Relaxed structures from a DFT study of the bcc W(110) / 7 atomic planes of N-terminated rock-salt TiN(111) / fcc Cu(111) junction

They can include metastable forms and reference structures, such as a clean host or a free molecule. Learned potentials proposed many of the starting structures, and made any amorphous part.

The stack (Cu60N36Ti27W49), relaxed in r2SCAN under constraints:
172
Lattice="5.156 0 0 -2.4586 13.3254 0 0 0 41" pbc="T T F"
W 3.744 0.666 6.5
W 0.92 1.999 6.5
W 3.252 3.331 6.5
W 0.429 4.664 6.5
W 2.761 5.996 6.5
W -0.063 7.329 6.5
W 2.269 8.662 6.5
W -0.555 9.994 6.5
W 1.777 11.327 6.5
W -1.047 12.659 6.5
W 0 0 8.771
W 2.332 1.333 8.771
W -0.492 2.665 8.771
W 1.84 3.998 8.771
W -0.983 5.33 8.771
W 1.349 6.663 8.771
W -1.475 7.995 8.771
W 0.857 9.328 8.771
W -1.967 10.66 8.771
W 0.365 11.993 8.771
W 3.752 0.654 11.031
W 0.916 1.997 11.025
W 3.244 3.334 11.029
W 0.416 4.669 11.038
W 2.746 6.006 11.039
W -0.073 7.339 11.045
W 1.795 11.316 11.046
W -1.03 12.641 11.035
W 2.27 8.667 11.053
W -0.544 9.991 11.054
W 2.361 1.324 13.26
W 4.632 2.666 13.299
W 1.771 4.006 13.293
W 4.098 5.336 13.286
W 1.288 6.66 13.305
W 3.647 7.983 13.33
W 0.866 9.316 13.343
W -1.917 10.656 13.339
W 0.439 11.991 13.31
W -2.392 13.319 13.273
W 4.547 1.055 15.646
W 2.239 5.551 15.636
W -0.357 7.017 15.623
W 2.156 8.478 15.619
W -0.513 9.935 15.61
W 1.975 11.405 15.596
W -0.623 12.887 15.606
W 2.112 2.57 15.654
W -0.378 4.07 15.654
N 1.134 1.135 16.925
N 1.226 9.954 16.949
N -1.39 11.438 16.928
N 1.186 12.94 16.907
N 3.803 2.639 16.959
N 1.294 4.108 16.971
N 3.906 5.566 16.971
N 1.323 7.018 16.966
N -1.297 8.478 16.961
Ti -0.448 12.95 18.348
Ti 4.618 1.113 18.362
Ti 2.078 2.603 18.371
Ti -0.476 4.081 18.377
Ti 2.121 5.544 18.375
Ti -0.446 7.015 18.37
Ti 2.12 8.49 18.366
Ti -0.466 9.963 18.36
Ti 2.118 11.453 18.35
N 2.902 1.096 19.505
N 0.353 2.58 19.519
N 2.956 4.062 19.527
N 0.397 5.544 19.531
N 2.982 7.025 19.53
N 0.403 8.505 19.521
N 2.978 9.984 19.512
N 0.403 11.464 19.506
N -2.16 12.942 19.5
Ti 1.194 1.083 20.714
Ti 3.775 2.575 20.723
Ti 1.238 4.07 20.73
Ti 3.83 5.528 20.731
Ti 1.239 7.022 20.731
Ti -1.311 8.514 20.726
Ti 1.272 9.973 20.717
Ti -1.319 11.464 20.711
Ti 1.294 12.952 20.712
N 4.623 1.087 21.963
N 2.074 2.575 21.964
N -0.494 4.063 21.966
N 2.097 5.532 21.971
N -0.459 7.023 21.969
N 2.117 8.511 21.964
N -0.454 9.977 21.962
N 2.144 11.464 21.958
N -0.429 12.947 21.956
Ti 0.344 2.588 23.219
Ti 2.965 7.034 23.222
Ti 0.419 11.476 23.213
Ti 2.905 1.108 23.334
Ti 2.933 4.07 23.346
Ti 0.372 5.55 23.344
Ti 0.394 8.514 23.343
Ti 2.984 9.994 23.335
Ti -2.149 12.955 23.332
N -1.271 11.469 24.248
N 1.183 1.121 24.254
N 3.811 2.581 24.253
N 1.201 4.025 24.304
N 3.805 5.566 24.261
N 1.274 7.027 24.256
N -1.339 8.473 24.301
N 1.262 10.011 24.256
N 1.276 12.911 24.296
Cu 4.281 0.463 26.021
Cu 0.486 2.799 26.004
Cu 1.744 4.905 26.027
Cu 3.103 7.24 26.005
Cu -0.795 9.347 26.025
Cu 0.566 11.682 25.999
Cu 1.677 0.62 26.069
Cu 3.152 2.74 26.075
Cu -0.86 5.062 26.075
Cu 0.613 7.182 26.077
Cu 1.757 9.504 26.07
Cu -1.925 11.624 26.072
Cu 0.406 1.297 28.053
Cu 3.022 1.271 28.073
Cu 1.772 3.475 28.061
Cu 4.349 3.529 28.073
Cu 0.484 5.713 28.076
Cu 3.024 5.74 28.056
Cu -0.766 7.918 28.061
Cu 1.811 7.973 28.073
Cu 0.486 10.182 28.053
Cu 3.102 10.156 28.073
Cu -0.727 12.413 28.07
Cu 1.851 12.36 28.058
Cu 1.719 2.011 30.11
Cu 4.299 2.022 30.114
Cu 0.462 4.235 30.116
Cu 3.032 4.241 30.109
Cu -0.819 6.454 30.111
Cu 1.76 6.465 30.115
Cu 0.494 8.684 30.109
Cu 3.08 8.678 30.115
Cu -0.778 10.907 30.114
Cu 1.799 10.896 30.109
Cu -2.044 13.125 30.108
Cu 0.542 13.119 30.114
Cu 1.691 0.528 32.146
Cu 4.269 0.528 32.146
Cu 0.422 2.749 32.146
Cu 3 2.749 32.146
Cu -0.847 4.97 32.146
Cu 1.731 4.97 32.146
Cu 0.462 7.191 32.146
Cu 3.04 7.191 32.146
Cu -0.808 9.412 32.146
Cu 1.771 9.412 32.146
Cu -2.077 11.633 32.146
Cu 0.501 11.633 32.146
Cu 0.399 1.263 34.185
Cu 2.977 1.263 34.185
Cu 1.708 3.484 34.185
Cu 4.286 3.484 34.185
Cu 0.439 5.705 34.185
Cu 3.017 5.705 34.185
Cu -0.831 7.926 34.185
Cu 1.747 7.926 34.185
Cu 0.478 10.146 34.185
Cu 3.056 10.146 34.185
Cu -0.791 12.367 34.185
Cu 1.787 12.367 34.185

The stack (Cu60N36Ti27W49), relaxed in r2SCAN under constraints:
172
Lattice="5.156 0 0 -2.4586 13.3254 0 0 0 41" pbc="T T F"
W 3.744 0.666 6.5
W 0.92 1.999 6.5
W 3.252 3.331 6.5
W 0.429 4.664 6.5
W 2.761 5.996 6.5
W -0.063 7.329 6.5
W 2.269 8.662 6.5
W -0.555 9.994 6.5
W 1.777 11.327 6.5
W -1.047 12.659 6.5
W 0 0 8.771
W 2.332 1.333 8.771
W -0.492 2.665 8.771
W 1.84 3.998 8.771
W -0.983 5.33 8.771
W 1.349 6.663 8.771
W -1.475 7.995 8.771
W 0.857 9.328 8.771
W -1.967 10.66 8.771
W 0.365 11.993 8.771
W 3.762 0.651 11.038
W 0.933 1.984 11.032
W 3.253 3.326 11.026
W 0.422 4.666 11.025
W 2.751 6 11.036
W -0.077 7.337 11.039
W 2.256 8.672 11.042
W -0.559 10.001 11.051
W 1.784 11.327 11.056
W -1.031 12.652 11.051
W 2.406 1.331 13.288
W -0.445 2.656 13.255
W 1.835 3.996 13.284
W 4.115 5.336 13.299
W 1.274 6.672 13.285
W 3.613 7.996 13.294
W 0.809 9.318 13.321
W 3.178 10.647 13.34
W 0.399 11.986 13.343
W -2.392 13.323 13.324
W 4.058 0.831 15.594
W 1.555 2.319 15.631
W -0.698 6.823 15.643
W 1.889 8.294 15.626
W -0.738 9.759 15.62
W 1.755 11.215 15.614
W -0.917 12.677 15.601
W 4.29 3.825 15.651
W 1.82 5.338 15.655
N 0.713 0.874 16.913
N 3.33 2.389 16.91
N 0.84 3.904 16.946
N 0.852 12.706 16.936
N 3.498 5.386 16.967
N 0.971 6.849 16.971
N 3.56 8.3 16.967
N 0.954 9.756 16.962
N -1.677 11.225 16.955
Ti 4.233 0.886 18.344
Ti 1.681 2.382 18.355
Ti 4.291 3.873 18.367
Ti 1.746 5.352 18.374
Ti -0.808 6.824 18.375
Ti 1.778 8.291 18.371
Ti -0.801 9.76 18.366
Ti 1.77 11.238 18.361
Ti -0.813 12.72 18.353
N 2.521 0.889 19.499
N -0.036 2.367 19.5
N 2.572 3.85 19.51
N 0.021 5.333 19.522
N 2.62 6.814 19.529
N 0.055 8.296 19.528
N 2.634 9.777 19.523
N 0.053 11.255 19.515
N 2.631 12.735 19.506
Ti 0.812 0.886 20.709
Ti 3.409 2.366 20.712
Ti 0.855 3.846 20.717
Ti 3.453 5.327 20.726
Ti 0.892 6.812 20.731
Ti 3.482 8.292 20.729
Ti 0.909 9.773 20.727
Ti -1.663 11.256 20.721
Ti 0.922 12.735 20.711
N 4.259 0.891 21.96
N 1.696 2.363 21.96
N 4.285 3.844 21.965
N 1.735 5.33 21.968
N -0.827 6.806 21.97
N 1.756 8.292 21.971
N -0.806 9.779 21.969
N 1.779 11.253 21.964
N -0.797 12.734 21.961
Ti 2.536 0.906 23.273
Ti -0.028 2.377 23.279
Ti 2.574 3.86 23.289
Ti 0.004 5.345 23.285
Ti 2.596 6.818 23.291
Ti 0.04 8.305 23.293
Ti 2.622 9.79 23.284
Ti 0.054 11.262 23.286
Ti 2.65 12.747 23.286
N 0.854 3.846 24.188
N 3.475 8.293 24.193
N 0.931 12.736 24.187
N 0.828 0.891 24.323
N 3.415 2.364 24.334
N 3.451 5.33 24.331
N 0.882 6.807 24.342
N 0.912 9.777 24.331
N -1.661 11.253 24.337
Cu 4.757 1.6 25.947
Cu 3.45 3.809 25.95
Cu -1.627 12.692 25.948
Cu 2.167 1.581 25.951
Cu -0.373 6.022 25.957
Cu 2.217 6.042 25.953
Cu 0.911 8.25 25.954
Cu -0.32 10.483 25.952
Cu 2.246 10.464 25.956
Cu 0.885 3.816 26.087
Cu 3.503 8.258 26.091
Cu 0.964 12.7 26.086
Cu 0.878 0.856 27.98
Cu 3.459 0.872 28.02
Cu -0.407 3.074 28.021
Cu 2.188 3.072 28.022
Cu 0.92 5.312 28.023
Cu 3.495 5.297 27.984
Cu -0.35 7.514 28.025
Cu 2.21 7.516 28.025
Cu 0.957 9.739 27.984
Cu -1.618 9.756 28.023
Cu -0.328 11.959 28.022
Cu 2.268 11.957 28.022
Cu 2.169 0.129 30.055
Cu 4.754 0.131 30.055
Cu 0.902 2.343 30.056
Cu 3.479 2.349 30.067
Cu -0.369 4.569 30.056
Cu 2.215 4.572 30.056
Cu 0.941 6.791 30.068
Cu 3.519 6.785 30.057
Cu -0.323 9.014 30.057
Cu 2.249 9.012 30.057
Cu -1.597 11.233 30.068
Cu 0.982 11.228 30.056
Cu 2.203 1.619 32.092
Cu 4.781 1.619 32.092
Cu 0.934 3.84 32.092
Cu 3.512 3.84 32.092
Cu -0.335 6.061 32.092
Cu 2.243 6.061 32.092
Cu 0.974 8.282 32.092
Cu 3.552 8.282 32.092
Cu -0.296 10.503 32.092
Cu 2.283 10.503 32.092
Cu -1.565 12.724 32.092
Cu 1.013 12.724 32.092
Cu 0.917 0.885 34.131
Cu 3.495 0.885 34.131
Cu -0.352 3.105 34.131
Cu 2.226 3.105 34.131
Cu 0.957 5.326 34.131
Cu 3.535 5.326 34.131
Cu -0.312 7.547 34.131
Cu 2.266 7.547 34.131
Cu -1.581 9.768 34.131
Cu 0.997 9.768 34.131
Cu -0.273 11.989 34.131
Cu 2.306 11.989 34.131

The stack (Cu60N36Ti27W49), relaxed in r2SCAN under constraints:
172
Lattice="5.156 0 0 -2.4586 13.3254 0 0 0 41" pbc="T T F"
W 3.744 0.666 6.5
W 0.92 1.999 6.5
W 3.252 3.331 6.5
W 0.429 4.664 6.5
W 2.761 5.996 6.5
W -0.063 7.329 6.5
W 2.269 8.662 6.5
W -0.555 9.994 6.5
W 1.777 11.327 6.5
W -1.047 12.659 6.5
W 0 0 8.771
W 2.332 1.333 8.771
W -0.492 2.665 8.771
W 1.84 3.998 8.771
W -0.983 5.33 8.771
W 1.349 6.663 8.771
W -1.475 7.995 8.771
W 0.857 9.328 8.771
W -1.967 10.66 8.771
W 0.365 11.993 8.771
W 3.756 0.655 11.042
W 0.934 1.991 11.041
W 3.264 3.326 11.036
W 0.437 4.664 11.027
W 2.761 6.004 11.029
W -0.077 7.345 11.031
W 2.247 8.676 11.038
W -0.573 10 11.05
W -1.043 12.652 11.047
W 1.769 11.325 11.052
W 0.049 0.007 13.314
W 2.406 1.329 13.296
W -0.412 2.657 13.292
W 1.897 3.992 13.302
W -0.982 5.33 13.28
W 1.302 6.666 13.265
W 3.612 7.995 13.295
W 0.794 9.331 13.322
W 3.157 10.668 13.34
W 0.376 12.005 13.336
W 4.161 1.07 15.635
W -0.681 7.051 15.635
W 1.967 8.529 15.595
W -0.676 10.003 15.604
W 1.81 11.469 15.612
W -0.843 12.935 15.623
W 1.597 2.543 15.652
W 4.235 4.029 15.665
W 1.758 5.547 15.663
N 2.492 1.061 16.94
N -0.066 2.51 16.943
N 2.551 3.974 16.931
N 0.047 5.462 16.907
N 2.717 6.974 16.876
N 0.177 8.491 16.874
N 2.724 9.994 16.895
N 0.099 11.468 16.916
N 2.628 12.926 16.931
Ti 0.834 1.043 18.234
Ti 3.441 2.53 18.231
Ti 0.875 4.016 18.229
Ti 3.484 5.481 18.203
Ti 0.95 6.974 18.188
Ti 3.526 8.474 18.188
Ti 0.959 9.943 18.197
Ti -1.603 11.439 18.221
Ti 0.951 12.925 18.235
N 4.282 1.057 19.407
N 1.715 2.535 19.403
N 4.315 4.015 19.39
N 1.767 5.496 19.374
N -0.784 6.98 19.363
N 1.809 8.463 19.36
N -0.761 9.943 19.368
N 1.818 11.424 19.385
N -0.761 12.905 19.4
Ti 2.576 1.029 20.626
Ti -0.027 2.536 20.625
Ti 2.616 4.047 20.621
Ti 0.06 5.48 20.606
Ti 2.62 6.982 20.597
Ti 0.101 8.486 20.596
Ti 2.685 9.919 20.602
Ti 0.071 11.419 20.612
Ti 2.693 12.919 20.624
N 0.88 4.028 21.845
N 3.477 5.492 21.839
N 0.932 6.982 21.828
N 3.516 8.467 21.824
N 0.947 9.927 21.834
N -1.612 11.418 21.843
N 0.848 1.046 21.86
N 3.454 2.539 21.854
N 0.96 12.908 21.851
Ti 1.734 2.545 23.087
Ti -0.806 6.985 23.071
Ti 1.81 11.423 23.082
Ti 4.297 1.062 23.237
Ti 4.321 4.026 23.232
Ti 1.759 5.506 23.222
Ti 1.778 8.464 23.216
Ti -0.783 9.942 23.217
Ti -0.757 12.905 23.236
N 2.566 1.083 24.147
N 0.043 2.543 24.145
N 0.035 5.531 24.137
N 2.668 6.985 24.13
N 2.654 9.96 24.133
N 0.126 11.416 24.138
N 2.585 3.988 24.181
N 0.053 8.424 24.171
N 2.663 12.862 24.186
Cu 0.486 0.395 25.913
Cu 1.843 2.725 25.871
Cu 3.102 4.836 25.912
Cu 0.505 4.997 25.948
Cu 1.975 7.117 25.944
Cu -0.694 7.167 25.857
Cu 0.565 9.278 25.904
Cu 3.122 9.438 25.946
Cu 1.924 11.61 25.867
Cu 3.043 0.553 25.955
Cu 4.511 2.676 25.956
Cu -0.564 11.558 25.951
Cu 1.767 1.229 27.934
Cu 3.13 3.405 27.938
Cu 0.557 3.463 27.948
Cu -0.77 5.671 27.929
Cu 0.592 7.846 27.931
Cu 3.175 7.902 27.942
Cu 1.848 10.111 27.928
Cu -1.946 12.287 27.936
Cu 0.636 12.343 27.948
Cu 4.385 1.204 27.956
Cu 1.847 5.648 27.952
Cu -0.692 10.087 27.952
Cu 3.08 1.942 29.988
Cu 0.505 1.955 29.992
Cu -0.763 4.172 29.984
Cu 1.824 4.167 29.992
Cu 0.542 6.385 29.986
Cu 3.123 6.396 29.99
Cu -0.715 8.607 29.989
Cu 1.855 8.612 29.981
Cu -1.996 10.825 29.986
Cu 0.584 10.836 29.99
Cu 1.903 13.049 29.992
Cu -0.683 13.054 29.984
Cu 0.474 0.458 32.022
Cu 3.052 0.458 32.022
Cu 1.783 2.679 32.022
Cu 4.361 2.679 32.022
Cu 0.514 4.9 32.022
Cu 3.092 4.9 32.022
Cu -0.755 7.121 32.022
Cu 1.823 7.121 32.022
Cu 0.554 9.342 32.022
Cu 3.132 9.342 32.022
Cu -0.715 11.563 32.022
Cu 1.863 11.563 32.022
Cu 1.76 1.193 34.061
Cu 4.338 1.193 34.061
Cu 0.491 3.414 34.061
Cu 3.069 3.414 34.061
Cu -0.778 5.635 34.061
Cu 1.8 5.635 34.061
Cu 0.531 7.856 34.061
Cu 3.109 7.856 34.061
Cu -0.738 10.077 34.061
Cu 1.84 10.077 34.061
Cu -2.007 12.298 34.061
Cu 0.571 12.298 34.061

The stack (Cu60N36Ti27W49), relaxed in r2SCAN under constraints:
172
Lattice="5.156 0 0 -2.4586 13.3254 0 0 0 41" pbc="T T F"
W 3.744 0.666 6.5
W 0.92 1.999 6.5
W 3.252 3.331 6.5
W 0.429 4.664 6.5
W 2.761 5.996 6.5
W -0.063 7.329 6.5
W 2.269 8.662 6.5
W -0.555 9.994 6.5
W 1.777 11.327 6.5
W -1.047 12.659 6.5
W 0 0 8.771
W 2.332 1.333 8.771
W -0.492 2.665 8.771
W 1.84 3.998 8.771
W -0.983 5.33 8.771
W 1.349 6.663 8.771
W -1.475 7.995 8.771
W 0.857 9.328 8.771
W -1.967 10.66 8.771
W 0.365 11.993 8.771
W 0.937 1.99 11.048
W 3.27 3.314 11.037
W 0.439 4.65 11.031
W 2.759 5.992 11.026
W -0.071 7.331 11.027
W 2.257 8.665 11.037
W -0.57 10.003 11.039
W 1.766 11.336 11.043
W 3.753 0.665 11.055
W -1.049 12.666 11.052
W 2.374 1.327 13.342
W -0.421 2.663 13.318
W 1.912 3.994 13.281
W -0.945 5.319 13.256
W 1.33 6.661 13.294
W 3.616 8.002 13.295
W 0.781 9.336 13.284
W 3.124 10.659 13.298
W 0.324 11.982 13.325
W 2.696 13.313 13.341
W 3.752 0.578 15.612
W 1.082 2.046 15.599
W 3.615 3.525 15.599
W 1.141 5.015 15.64
W -1.135 9.514 15.64
W 1.44 10.987 15.625
W -1.198 12.448 15.62
W 3.875 6.526 15.653
W 1.39 8.035 15.656
N 2.86 2.075 16.933
N 0.271 3.573 16.91
N 2.902 5.09 16.917
N 0.326 0.592 16.953
N 0.413 6.602 16.954
N 3.068 8.076 16.969
N 0.531 9.537 16.971
N 3.114 10.987 16.966
N 0.501 12.447 16.963
Ti 3.796 3.582 18.346
Ti 3.782 0.609 18.361
Ti 1.2 2.085 18.353
Ti 1.242 5.082 18.36
Ti 3.851 6.563 18.369
Ti 1.313 8.043 18.376
Ti -1.252 9.518 18.376
Ti 1.332 10.978 18.372
Ti -1.241 12.452 18.366
N 2.068 0.623 19.514
N 4.647 2.103 19.506
N 2.081 3.581 19.501
N -0.474 5.061 19.502
N 2.134 6.543 19.514
N -0.418 8.026 19.526
N 2.18 9.508 19.53
N -0.388 10.989 19.529
N 2.19 12.469 19.524
Ti 0.36 0.636 20.72
Ti 2.946 2.09 20.711
Ti 0.358 3.579 20.71
Ti 2.978 5.073 20.715
Ti 0.423 6.527 20.72
Ti 2.997 8.02 20.729
Ti 0.459 9.518 20.732
Ti 3.048 10.972 20.73
Ti 0.451 12.467 20.728
N 3.789 0.631 21.96
N 1.221 2.095 21.96
N 3.823 3.58 21.957
N 1.25 5.066 21.958
N 3.846 6.531 21.965
N 1.299 8.02 21.967
N -1.274 9.511 21.968
N 1.314 10.978 21.971
N -1.243 12.469 21.966
Ti 2.097 3.594 23.204
Ti -0.434 8.033 23.213
Ti 2.183 12.48 23.212
Ti 2.071 0.634 23.342
Ti 4.661 2.114 23.337
Ti -0.468 5.074 23.338
Ti 2.128 6.553 23.344
Ti 2.155 9.516 23.35
Ti -0.408 10.997 23.348
N 0.337 0.592 24.286
N 2.934 2.131 24.257
N 0.414 3.586 24.256
N 2.956 5.028 24.285
N 0.4 6.568 24.259
N 3.038 8.026 24.264
N 0.422 9.47 24.292
N 3.019 11.015 24.264
N 0.498 12.473 24.263
Cu 0.801 1.385 26.04
Cu 2.157 3.717 25.986
Cu 3.42 5.826 26.039
Cu -0.383 8.159 25.993
Cu 0.882 10.268 26.045
Cu 2.235 12.601 25.992
Cu 3.359 1.556 26.068
Cu -0.323 3.676 26.06
Cu 0.822 5.997 26.07
Cu 2.293 8.118 26.064
Cu -1.717 10.439 26.074
Cu -0.245 12.56 26.064
Cu 2.144 0.732 28.078
Cu 4.689 0.739 28.063
Cu 0.906 2.932 28.056
Cu 3.464 2.992 28.066
Cu -0.395 5.173 28.078
Cu 2.151 5.18 28.062
Cu 0.925 7.434 28.069
Cu 3.524 7.373 28.059
Cu -0.388 9.622 28.066
Cu 2.223 9.614 28.081
Cu 0.986 11.816 28.059
Cu -1.612 11.877 28.07
Cu 0.841 1.467 30.116
Cu 3.421 1.476 30.119
Cu -0.416 3.689 30.118
Cu 2.154 3.692 30.116
Cu 0.882 5.916 30.119
Cu 3.459 5.908 30.116
Cu -0.384 8.133 30.118
Cu 2.202 8.13 30.119
Cu -1.656 10.359 30.12
Cu 0.92 10.35 30.117
Cu -0.337 12.573 30.119
Cu 2.234 12.576 30.118
Cu 2.121 2.202 32.151
Cu 4.699 2.202 32.151
Cu 0.852 4.423 32.151
Cu 3.43 4.423 32.151
Cu -0.417 6.644 32.151
Cu 2.161 6.644 32.151
Cu 0.892 8.864 32.151
Cu 3.47 8.864 32.151
Cu -0.378 11.085 32.151
Cu 2.2 11.085 32.151
Cu -1.647 13.306 32.151
Cu 0.931 13.306 32.151
Cu 2.098 0.716 34.19
Cu 4.676 0.716 34.19
Cu 0.829 2.936 34.19
Cu 3.407 2.936 34.19
Cu -0.44 5.157 34.19
Cu 2.138 5.157 34.19
Cu 0.868 7.378 34.19
Cu 3.447 7.378 34.19
Cu -0.401 9.599 34.19
Cu 2.177 9.599 34.19
Cu -1.67 11.82 34.19
Cu 0.908 11.82 34.19

The stack (Cu60N36Ti27W49), relaxed in r2SCAN under constraints:
172
Lattice="5.156 0 0 -2.4586 13.3254 0 0 0 41" pbc="T T F"
W 3.744 0.666 6.5
W 0.92 1.999 6.5
W 3.252 3.331 6.5
W 0.429 4.664 6.5
W 2.761 5.996 6.5
W -0.063 7.329 6.5
W 2.269 8.662 6.5
W -0.555 9.994 6.5
W 1.777 11.327 6.5
W -1.047 12.659 6.5
W 0 0 8.771
W 2.332 1.333 8.771
W -0.492 2.665 8.771
W 1.84 3.998 8.771
W -0.983 5.33 8.771
W 1.349 6.663 8.771
W -1.475 7.995 8.771
W 0.857 9.328 8.771
W -1.967 10.66 8.771
W 0.365 11.993 8.771
W 3.747 0.671 11.029
W 0.909 2.012 11.031
W 3.232 3.347 11.035
W 0.409 4.671 11.046
W -0.063 7.323 11.048
W 2.279 8.652 11.042
W -0.541 9.985 11.04
W 1.79 11.322 11.038
W -1.037 12.657 11.029
W 2.75 5.997 11.052
W 0.019 -0.001 13.293
W 2.295 1.338 13.262
W 4.597 2.665 13.287
W 1.772 4 13.315
W 4.13 5.336 13.336
W 1.348 6.675 13.337
W -1.436 8.004 13.32
W 0.924 9.327 13.298
W -1.887 10.653 13.291
W 0.433 11.986 13.297
W 2.884 3.163 15.598
W 0.261 4.637 15.598
W 2.75 6.105 15.613
W 0.09 7.568 15.619
W 2.621 9.032 15.627
W 0.046 10.5 15.647
W 2.64 0.164 15.659
W 0.2 1.68 15.651
W 2.672 11.981 15.663
N 0.943 0.085 16.914
N 3.604 1.592 16.881
N 1.094 3.118 16.869
N 3.654 4.62 16.89
N 1.026 6.101 16.911
N 3.556 7.569 16.926
N 0.952 9.021 16.937
N -1.62 10.471 16.943
N 0.995 11.936 16.935
Ti 4.396 0.119 18.207
Ti 1.849 1.605 18.188
Ti 4.447 3.093 18.183
Ti 1.878 4.58 18.191
Ti -0.699 6.07 18.212
Ti 1.877 7.547 18.229
Ti -0.704 9.016 18.234
Ti 1.882 10.487 18.232
Ti -0.67 11.96 18.226
N 2.674 0.129 19.378
N 0.124 1.61 19.362
N 2.723 3.094 19.359
N 0.153 4.577 19.363
N 2.732 6.055 19.378
N 0.156 7.537 19.395
N 2.735 9.016 19.405
N 0.169 10.491 19.404
N 2.767 11.973 19.393
Ti 0.956 0.138 20.61
Ti 3.558 1.616 20.599
Ti 0.996 3.096 20.595
Ti 3.588 4.576 20.6
Ti 1.013 6.05 20.609
Ti 3.591 7.528 20.619
Ti 1.017 9.01 20.626
Ti -1.548 10.493 20.626
Ti 1.05 11.978 20.619
N 4.394 0.137 21.841
N 1.836 1.609 21.831
N 4.427 3.092 21.827
N 1.867 4.573 21.832
N -0.705 6.046 21.842
N 1.874 7.532 21.852
N -0.69 9.018 21.859
N 1.899 10.491 21.858
N -0.668 11.977 21.85
Ti 2.701 3.097 23.141
Ti 2.67 0.145 23.162
Ti 0.103 1.615 23.159
Ti 0.127 4.58 23.16
Ti 2.719 6.05 23.164
Ti 0.163 7.537 23.162
Ti 2.749 9.023 23.177
Ti 0.186 10.499 23.177
Ti 2.785 11.985 23.161
N 0.989 3.09 24.064
N 3.599 7.526 24.074
N 1.061 11.98 24.074
N 0.955 0.133 24.219
N 3.548 1.617 24.203
N 3.575 4.565 24.215
N 1.007 6.049 24.21
N 1.029 9.008 24.229
N -1.537 10.5 24.219
Cu 2.19 0.835 25.827
Cu 4.767 0.881 25.819
Cu 3.485 3.074 25.819
Cu -0.346 5.277 25.823
Cu 2.229 5.322 25.822
Cu 0.949 7.517 25.831
Cu 2.271 9.721 25.835
Cu -0.309 9.763 25.83
Cu -1.589 11.957 25.832
Cu 0.933 3.079 25.96
Cu 3.551 7.519 25.969
Cu 1.012 11.964 25.969
Cu 0.9 1.582 27.896
Cu 3.472 1.591 27.854
Cu -0.382 3.81 27.895
Cu 2.219 3.824 27.895
Cu 0.933 6.032 27.857
Cu 3.518 6.021 27.898
Cu -0.319 8.267 27.902
Cu 2.237 8.252 27.902
Cu -1.605 10.475 27.862
Cu 0.98 10.466 27.902
Cu -0.302 12.696 27.901
Cu 2.299 12.711 27.9
Cu 0.871 0.105 29.944
Cu 3.449 0.108 29.932
Cu -0.404 2.321 29.93
Cu 2.183 2.323 29.931
Cu 0.911 4.547 29.93
Cu 3.489 4.544 29.943
Cu -0.355 6.764 29.932
Cu 2.214 6.761 29.932
Cu -1.627 8.99 29.934
Cu 0.951 8.987 29.945
Cu -0.324 11.205 29.933
Cu 2.263 11.208 29.933
Cu 2.148 0.833 31.968
Cu 4.726 0.833 31.968
Cu 0.879 3.054 31.968
Cu 3.457 3.054 31.968
Cu -0.39 5.275 31.968
Cu 2.188 5.275 31.968
Cu 0.919 7.496 31.968
Cu 3.497 7.496 31.968
Cu -0.35 9.717 31.968
Cu 2.228 9.717 31.968
Cu -1.619 11.938 31.968
Cu 0.959 11.938 31.968
Cu 0.856 1.568 34.007
Cu 3.434 1.568 34.007
Cu -0.413 3.789 34.007
Cu 2.165 3.789 34.007
Cu 0.896 6.01 34.007
Cu 3.474 6.01 34.007
Cu -0.373 8.231 34.007
Cu 2.205 8.231 34.007
Cu -1.642 10.451 34.007
Cu 0.936 10.451 34.007
Cu -0.334 12.672 34.007
Cu 2.244 12.672 34.007
